Relaxed structures: Fm-3m ThSe(100) on Fm-3m YSb(100)

1 cell of ThSe(100) on 1 of YSb(100), with [01-1] along [011]; the film is strained by +4.5% and +4.5% in the plane and −1.5% along its normal. The learned potential PET-MAD placed the film on the substrate, for up to three pairs of terminations. DFT then relaxed up to 6 Å on each side of the interface, with the rest of the substrate held and the rest of the film rigid, and the same atoms of each slab alone.

The interface (4 Sb, 4 Se, 4 Th and 4 Y atoms), relaxed in r2SCAN+rVV10:
16
Lattice="4.3787 0 0 0 4.3787 0 0 0 34.56" pbc="T T F"
Sb 4.376 0.008 6.596
Y 2.186 2.198 6.845
Y 0.001 0.006 9.755
Sb 2.188 2.196 9.835
Sb 0.008 0.06 12.887
Y 2.197 2.248 12.886
Y 0.024 0.112 15.956
Sb 2.212 2.305 15.997
Se 0.052 0.201 18.882
Th 2.251 2.393 19.142
Th 0.174 4.31 21.899
Se 2.37 2.133 22.084
Se 0.302 4.136 24.858
Th 2.498 1.933 24.992
Th 0.415 3.486 27.588
Se 2.605 1.342 28.014

The slab of Fm-3m YSb(100) alone (4 Sb and 4 Y atoms), relaxed in r2SCAN+rVV10:
8
Lattice="4.3787 0 0 0 4.3787 0 0 0 23.04" pbc="T T F"
Sb 4.376 0.008 6.778
Y 2.186 2.198 7.027
Y 0.001 0.006 9.936
Sb 2.188 2.196 10.016
Sb 0.001 0.002 13.027
Y 2.19 2.191 13.12
Y 0.002 4.377 16.041
Sb 2.191 2.187 16.277

The strained slab of Fm-3m ThSe(100) alone (4 Se and 4 Th atoms), relaxed in r2SCAN+rVV10:
8
Lattice="4.3787 0 0 0 4.3787 0 0 0 22.4" pbc="T T F"
Se 4.272 0.001 6.559
Th 2.071 2.184 7.069
Th 0.192 0.208 9.627
Se 2.398 2.431 9.887
Se 0.377 0.32 12.646
Th 2.574 2.495 12.78
Th 0.491 4.048 15.376
Se 2.68 1.904 15.802
